Relaxed crystal structures

NaGa3O2F6 (P-3m1), relaxed in r2SCAN0:
{"group": "P-3m1", "cell": {"a": 5.766, "c": 5.134}, "sites": [["Na", "1a", 0, 0, 0], ["Ga", "3f", 0.5, 0, 0.5], ["O", "2d", "1/3", "2/3", 0.3331], ["F", "6i", 0.1717, 0.8283, 0.7091]]}

GaPO4 (C2221), relaxed in r2SCAN0:
{"group": "C222_1", "cell": {"a": 7.011, "b": 6.988, "c": 6.906}, "sites": [["Ga", "4b", 0, 0.1869, 0.25], ["P", "4a", 0.3164, 0, 0], ["O", "8c", 0.1955, 0.0326, 0.1801], ["O", "8c", 0.4415, 0.1742, 0.9625]]}

Ga2(BO3)F3 (R32), relaxed in r2SCAN0:
{"group": "R32", "cell": {"a": 4.591, "c": 13.762}, "sites": [["Ga", "6c", 0, 0, 0.2553], ["B", "3a", 0, 0, 0], ["O", "9d", 0.2989, 0, 0], ["F", "9e", 0.6441, 0, 0.5]]}

Ga2(SO4)F4 (I222), relaxed in r2SCAN0:
{"group": "I222", "cell": {"a": 4.219, "b": 4.786, "c": 11.671}, "sites": [["Ga", "4i", 0, 0, 0.1875], ["S", "2b", 0.5, 0, 0], ["O", "8k", 0.2899, 0.17, 0.0723], ["F", "8k", 0.7627, 0.3271, 0.1997]]}

GaPO4 (I-4), relaxed in r2SCAN0:
{"group": "I-4", "cell": {"a": 4.926, "c": 7.404}, "sites": [["Ga", "2c", 0, 0.5, 0.25], ["P", "2a", 0, 0, 0], ["O", "8g", 0.1276, 0.2217, 0.1154]]}

GaPO4 (Cmcm), relaxed in r2SCAN0:
{"group": "Cmcm", "cell": {"a": 5.156, "b": 7.631, "c": 6.166}, "sites": [["Ga", "4a", 0, 0, 0], ["P", "4c", 0, 0.348, 0.25], ["O", "8f", 0, 0.2406, 0.0461], ["O", "8g", 0.2453, 0.467, 0.25]]}

GaPSO7 (R3), relaxed in r2SCAN0:
{"group": "R3", "cell": {"a": 4.879, "c": 18.458}, "sites": [["Ga", "3a", 0, 0, 0], ["P", "3a", 0, 0, 0.4073], ["S", "3a", 0, 0, 0.5763], ["O", "3a", 0, 0, 0.4947], ["O", "9b", 0.2902, 0.3512, 0.0538], ["O", "9b", 0.7247, 0.6432, 0.9304]]}

GaPO4 (Cc), relaxed in r2SCAN0:
{"group": "Cc", "cell": {"a": 4.96, "b": 8.807, "c": 8.356, "beta": 90.16}, "sites": [["Ga", "4a", 0, 0.8356, 0.875], ["P", "4a", 0.001, 0.1632, 0.0014], ["O", "4a", 0.1142, 0.1524, 0.1703], ["O", "4a", 0.8706, 0.0144, 0.9494], ["O", "4a", 0.2318, 0.1974, 0.8873], ["O", "4a", 0.7882, 0.2872, -0.0027]]}
